Relaxed structures from a DFT study of these cases:
- RuO4 adsorbed on a full inhibitor layer of butanethiol (bound by BuSH → C4H9S* + ½ H2; 6.1 per nm²) on bare Cu(111)
- the reaction RuO4 → RuO3* + O* at a full inhibitor layer of butanethiol (bound by BuSH → C4H9S* + ½ H2; 6.1 per nm²) on bare Cu(111)
- the reaction [C4H8S]H* + RuO4 → [C4H8S]ORuO2(OH)* at a full inhibitor layer of butanethiol (bound by BuSH → C4H9S* + ½ H2; 6.1 per nm²) on bare Cu(111)
- RuO4 adsorbed on a full inhibitor layer of butanethiol (bound by BuSH → C4H9S* + ½ H2; 6.1 per nm²), less one molecule per cell, on bare Cu(111)

They can include metastable forms and reference structures, such as a clean host or a free molecule. Learned potentials proposed many of the starting structures, and made any amorphous part.

A slab (C32Cu108H72O4RuS8, net moment 1.3 μB), relaxed in r2SCAN+rVV10 with the first 54 atoms held:
225
Lattice="13.0813 0 0 -6.5407 11.3288 0 0 0 27.5" pbc="T T F"
Cu 2.907 0 6
Cu 7.267 0 6
Cu 11.628 0 6
Cu 0.727 1.259 6
Cu 5.087 1.259 6
Cu 9.448 1.259 6
Cu -1.454 2.518 6
Cu 2.907 2.518 6
Cu 7.267 2.518 6
Cu 0.727 3.776 6
Cu 5.087 3.776 6
Cu 9.448 3.776 6
Cu -1.454 5.035 6
Cu 2.907 5.035 6
Cu 7.267 5.035 6
Cu -3.634 6.294 6
Cu 0.727 6.294 6
Cu 5.087 6.294 6
Cu -1.454 7.553 6
Cu 2.907 7.553 6
Cu 7.267 7.553 6
Cu -3.634 8.811 6
Cu 0.727 8.811 6
Cu 5.087 8.811 6
Cu -5.814 10.07 6
Cu -1.453 10.07 6
Cu 2.907 10.07 6
Cu 1.454 0 8.055
Cu 5.814 0 8.055
Cu 10.174 0 8.055
Cu -0.727 1.259 8.055
Cu 3.634 1.259 8.055
Cu 7.994 1.259 8.055
Cu 1.454 2.518 8.055
Cu 5.814 2.518 8.055
Cu 10.174 2.518 8.055
Cu -0.727 3.776 8.055
Cu 3.634 3.776 8.055
Cu 7.994 3.776 8.055
Cu -2.907 5.035 8.055
Cu 1.454 5.035 8.055
Cu 5.814 5.035 8.055
Cu -0.727 6.294 8.055
Cu 3.634 6.294 8.055
Cu 7.994 6.294 8.055
Cu -2.907 7.553 8.055
Cu 1.454 7.553 8.055
Cu 5.814 7.553 8.055
Cu -5.087 8.811 8.055
Cu -0.727 8.811 8.055
Cu 3.634 8.811 8.055
Cu -2.907 10.07 8.055
Cu 1.454 10.07 8.055
Cu 5.814 10.07 8.055
Cu 10.886 1.247 10.128
Cu 2.16 1.252 10.128
Cu 6.524 1.251 10.134
Cu -0.002 2.518 10.097
Cu 4.351 2.519 10.093
Cu 8.718 2.518 10.097
Cu 2.17 3.77 10.131
Cu 6.538 3.758 10.092
Cu 10.91 3.754 10.099
Cu 4.355 5.024 10.117
Cu 8.736 5.025 10.1
Cu -2.171 6.294 10.097
Cu 2.169 6.278 10.132
Cu 6.536 6.291 10.092
Cu 0.001 7.528 10.1
Cu 4.353 7.528 10.094
Cu 8.72 7.53 10.096
Cu -2.194 8.801 10.127
Cu 2.161 8.797 10.127
Cu 6.525 8.797 10.133
Cu -4.365 10.068 10.092
Cu -0.002 10.066 10.092
Cu 4.352 10.061 10.083
Cu -2.188 11.317 10.087
Cu 2.176 11.309 10.092
Cu 6.54 11.31 10.093
Cu -0.013 5.024 10.156
Cu 9.444 1.239 12.148
Cu 5.08 1.265 12.146
Cu 2.891 2.563 12.15
Cu 5.102 3.714 12.144
Cu 9.484 3.7 12.139
Cu 7.371 5.026 12.078
Cu -3.596 6.35 12.141
Cu 5.105 6.333 12.146
Cu -3.635 8.813 12.147
Cu 5.082 8.786 12.142
Cu -5.82 10.1 12.149
Cu -1.466 10.145 12.121
Cu 2.889 10.101 12.132
Cu 5.073 11.232 12.119
Cu -3.652 11.279 12.136
Cu 0.72 11.275 12.146
Cu 0.708 1.244 12.155
Cu -1.45 2.529 12.153
Cu 7.278 2.56 12.154
Cu 0.711 3.76 12.18
Cu -1.47 5.026 12.178
Cu 2.952 5.027 12.161
Cu 0.714 6.287 12.187
Cu -1.449 7.52 12.153
Cu 2.894 7.489 12.15
Cu 7.279 7.489 12.151
Cu 0.709 8.805 12.153
S 6.004 5.016 13.798
S 12.204 1.11 13.894
S 7.929 1.239 13.911
S 3.552 1.252 13.885
S 10.017 5.021 13.917
S 3.553 8.798 13.882
S 7.937 8.796 13.911
S -0.872 8.931 13.893
O 0.747 3.637 14.094
O 3.16 5.025 14.07
O 0.732 6.38 14.104
Ru 1.578 5.011 14.906
H 1.02 1.699 15.226
H 5.36 2.102 15.222
H 5.347 7.887 15.2
H 1.027 8.327 15.218
H 5.261 0.334 15.293
H 9.618 0.264 15.311
C 0.259 0.928 15.343
H 9.747 2.03 15.275
H -1.29 4.123 15.26
H -1.291 5.896 15.272
H -3.335 7.973 15.269
C 4.683 8.742 15.345
C 0.264 9.093 15.345
H -3.448 9.74 15.321
H 5.281 9.656 15.301
H 0.724 10.081 15.268
H -5.816 11.272 15.254
C 9.05 1.195 15.385
C 4.679 1.257 15.351
H 7.491 4.115 15.423
C -1.921 5.009 15.371
C 6.85 5 15.426
H 7.496 5.882 15.435
C -4.025 8.813 15.386
H 5.204 4.121 16.5
H 5.199 5.866 16.503
C -0.522 1.095 16.632
C 3.869 1.354 16.629
H -1.082 2.037 16.593
H 3.293 2.288 16.628
O 1.615 4.995 16.616
C 5.86 4.996 16.576
H 3.29 7.71 16.613
H -1.072 7.963 16.583
C 3.871 8.64 16.621
C -0.515 8.906 16.633
H 11.813 0.297 16.722
H 3.134 0.54 16.655
H 7.497 0.481 16.688
C 8.246 1.28 16.668
H 7.683 2.221 16.687
H 9.722 4.123 16.705
C -2.701 5 16.67
H -3.36 5.877 16.715
H 7.685 7.786 16.682
C -4.83 8.724 16.668
H 3.141 9.458 16.653
H 7.504 9.526 16.69
H -1.264 9.7 16.733
H 1.019 0.208 17.85
H 1.066 1.959 17.788
H -1.111 4.122 17.829
H -1.105 5.862 17.834
H 5.465 7.865 17.845
H 1.076 8.033 17.777
H 9.697 0.248 17.874
H 5.341 0.369 17.856
C 0.386 1.104 17.858
C 9.128 1.184 17.909
C 4.745 1.29 17.876
H 9.874 1.986 17.888
H 5.468 2.113 17.855
C -1.773 4.994 17.882
C 6.583 4.996 17.92
H -3.204 8.011 17.887
C 4.747 8.693 17.869
C -3.95 8.813 17.911
C 0.395 8.887 17.857
H 5.349 9.609 17.853
H -3.38 9.75 17.881
H 1.027 9.783 17.856
H 7.248 4.125 17.975
H 7.242 5.871 17.976
H 4.982 4.11 19.082
C 5.625 4.993 19.103
H 4.973 5.868 19.08
H 3.247 0.497 19.231
C -0.393 1.167 19.165
C 3.931 1.347 19.162
C 8.331 1.252 19.205
H -1.01 2.068 19.211
H 3.327 2.256 19.202
C -2.545 4.993 19.194
H 3.32 7.73 19.189
H -0.998 7.909 19.203
C 3.931 8.635 19.154
C -4.749 8.741 19.205
C -0.382 8.811 19.165
H 3.253 9.49 19.225
H 12.02 0.307 19.269
H 7.608 0.434 19.266
H 7.771 2.188 19.276
H 9.89 4.114 19.269
H -3.186 5.876 19.273
H 7.773 7.804 19.272
H -5.472 9.558 19.268
H -1.049 9.67 19.279
H 0.276 1.177 20.027
H 4.576 1.33 20.044
H 4.575 8.643 20.036
H 0.29 8.792 20.026
H 8.985 1.187 20.077
H -1.874 4.989 20.056
H 6.162 4.996 20.054
H -4.096 8.803 20.078

A slab (C32Cu108H72O4RuS8, net moment 1 μB), relaxed in r2SCAN+rVV10 with the first 54 atoms held:
225
Lattice="13.0813 0 0 -6.5407 11.3288 0 0 0 27.5" pbc="T T F"
Cu 2.907 0 6
Cu 7.267 0 6
Cu 11.628 0 6
Cu 0.727 1.259 6
Cu 5.087 1.259 6
Cu 9.448 1.259 6
Cu -1.454 2.518 6
Cu 2.907 2.518 6
Cu 7.267 2.518 6
Cu 0.727 3.776 6
Cu 5.087 3.776 6
Cu 9.448 3.776 6
Cu -1.454 5.035 6
Cu 2.907 5.035 6
Cu 7.267 5.035 6
Cu -3.634 6.294 6
Cu 0.727 6.294 6
Cu 5.087 6.294 6
Cu -1.454 7.553 6
Cu 2.907 7.553 6
Cu 7.267 7.553 6
Cu -3.634 8.811 6
Cu 0.727 8.811 6
Cu 5.087 8.811 6
Cu -5.814 10.07 6
Cu -1.453 10.07 6
Cu 2.907 10.07 6
Cu 1.454 0 8.055
Cu 5.814 0 8.055
Cu 10.174 0 8.055
Cu -0.727 1.259 8.055
Cu 3.634 1.259 8.055
Cu 7.994 1.259 8.055
Cu 1.454 2.518 8.055
Cu 5.814 2.518 8.055
Cu 10.174 2.518 8.055
Cu -0.727 3.776 8.055
Cu 3.634 3.776 8.055
Cu 7.994 3.776 8.055
Cu -2.907 5.035 8.055
Cu 1.454 5.035 8.055
Cu 5.814 5.035 8.055
Cu -0.727 6.294 8.055
Cu 3.634 6.294 8.055
Cu 7.994 6.294 8.055
Cu -2.907 7.553 8.055
Cu 1.454 7.553 8.055
Cu 5.814 7.553 8.055
Cu -5.087 8.811 8.055
Cu -0.727 8.811 8.055
Cu 3.634 8.811 8.055
Cu -2.907 10.07 8.055
Cu 1.454 10.07 8.055
Cu 5.814 10.07 8.055
Cu 2.162 1.261 10.119
Cu 6.534 1.255 10.125
Cu 10.89 1.255 10.142
Cu -0.007 2.506 10.113
Cu 4.355 2.516 10.113
Cu 8.724 2.51 10.081
Cu 2.177 3.737 10.098
Cu -2.162 3.772 10.137
Cu 6.553 3.76 10.101
Cu -0.022 5.002 10.141
Cu 4.371 5.027 10.08
Cu 8.709 5.029 10.105
Cu 2.17 6.291 10.09
Cu 6.542 6.294 10.084
Cu -0.018 7.534 10.078
Cu 8.723 7.536 10.114
Cu 4.339 7.551 10.122
Cu -2.191 8.799 10.118
Cu 2.16 8.789 10.122
Cu 6.514 8.804 10.09
Cu -4.371 10.063 10.083
Cu -0.004 10.084 10.091
Cu 4.341 10.074 10.076
Cu -2.179 11.312 10.101
Cu 2.182 11.308 10.101
Cu 6.545 11.312 10.126
Cu -2.164 6.283 10.157
Cu 2.973 5.012 12.028
Cu 5.13 3.733 12.125
Cu 9.453 3.733 12.086
Cu 0.68 6.31 12.075
Cu 5.07 6.382 12.116
Cu 7.207 7.552 12.111
Cu 0.681 8.811 12.101
Cu 5.058 8.832 12.13
Cu -3.603 8.853 12.136
Cu -3.658 11.307 12.086
Cu 5.088 11.309 12.13
Cu 0.756 1.231 12.189
Cu 9.436 1.242 12.165
Cu 5.152 1.269 12.155
Cu 2.942 2.497 12.227
Cu 11.622 2.522 12.202
Cu 7.304 2.576 12.152
Cu 0.732 3.716 12.155
Cu 7.278 5.066 12.16
Cu -3.651 6.344 12.15
Cu 2.858 7.529 12.225
Cu -1.458 7.573 12.201
Cu 2.837 10.018 12.151
Cu -1.433 10.137 12.162
Cu 7.268 10.054 12.171
Cu 0.748 11.286 12.154
Cu -1.402 5.028 12.373
O 2.106 4.219 13.559
S 3.792 1.25 13.947
S 5.689 5.117 13.859
S 9.967 5.084 13.914
O 0.103 5.913 13.875
S -4.983 8.754 13.914
S 4.27 10.005 13.906
S 7.87 1.338 13.954
S -0.468 1.659 14.031
S -1.339 8.932 14.035
O 2.666 7.093 14.091
H 1.049 8.685 14.556
Ru 1.753 5.674 14.721
C 0.181 9.107 15.073
H -4.317 10.721 15.125
H 9.877 0.852 15.204
H 5.329 2.568 15.198
H 9.519 2.592 15.183
H 1.289 2.821 15.195
H 3.703 3.291 15.217
H 7.428 6.039 15.237
H 5.701 8.583 15.224
H 0.341 10.183 15.187
C 9.088 1.598 15.331
C 4.265 2.366 15.347
H -0.241 3.725 15.252
H -1.61 6.3 15.291
H 3.999 8.087 15.295
C -5.04 9.932 15.342
C 0.215 2.737 15.359
H 7.319 4.274 15.389
C 6.739 5.201 15.376
C 4.676 8.94 15.361
H 7.042 10.374 15.352
C -2.638 5.982 15.455
H -3.281 6.865 15.484
H -0.152 7.344 16.242
H 5.757 0.496 16.408
O 1.786 5.367 16.391
C -0.034 8.418 16.409
H -2.271 10.921 16.404
H -2.113 4.26 16.623
H 5.117 4.577 16.645
C 5.878 5.363 16.615
H 5.331 6.309 16.561
H -3.669 8.857 16.586
C -4.713 9.188 16.624
C 4.491 9.73 16.642
H 7.917 0.474 16.734
H 0.369 1.111 16.741
C 8.385 1.463 16.67
C 4.02 1.718 16.694
C -0.102 2.101 16.7
H 7.566 2.192 16.736
H 9.273 4.706 16.729
C -2.794 5.116 16.686
H 7.757 8.279 16.689
H 3.473 10.132 16.669
H 5.163 10.596 16.653
H 2.945 1.563 16.849
H 11.9 1.927 16.774
C 4.787 0.416 16.909
H 2.051 8.314 16.867
H -0.969 8.77 16.863
C 1.131 8.635 17.366
H 4.331 2.45 17.454
H 1.243 9.707 17.573
H 10.126 0.896 17.798
H 9.82 2.62 17.784
H 1.432 3.137 17.809
H -4.347 10.953 17.796
C 9.33 1.645 17.854
C 0.361 2.93 17.894
H -0.123 3.912 17.867
H 7.281 4.37 17.906
C 6.714 5.309 17.891
H 7.461 6.112 17.876
H -1.483 6.284 17.93
H 4.05 8.008 17.852
H 5.74 8.465 17.861
C 4.723 8.872 17.883
C -4.942 10.038 17.868
H 7.093 10.36 17.898
C -2.512 5.912 17.959
H -3.157 6.798 17.972
C 4.997 0.101 18.384
H 0.926 6.789 18.468
H -1.042 10.47 18.527
C 0.964 7.863 18.667
H 4.048 0.064 18.926
H 5.611 0.871 18.857
C -4.597 9.291 19.148
C 8.612 1.527 19.191
C 0.06 2.225 19.21
H 5.138 4.592 19.195
C -2.732 5.1 19.228
C 5.865 5.407 19.151
H 5.306 6.345 19.177
H 0.04 8.148 19.18
H 7.88 8.384 19.246
H -3.546 8.991 19.155
C 4.502 9.651 19.172
H 3.476 10.026 19.227
H 5.17 10.515 19.233
H 8.134 0.549 19.297
H 0.598 1.274 19.274
H -1.008 2.001 19.302
H 7.829 2.286 19.285
H -2.07 4.231 19.26
H 9.321 4.735 19.29
H 1.795 8.047 19.352
H 9.302 1.656 20.027
H -4.775 9.905 20.034
H 0.349 2.831 20.07
H 6.481 5.358 20.052
H -2.535 5.698 20.12
H 4.678 9.03 20.053
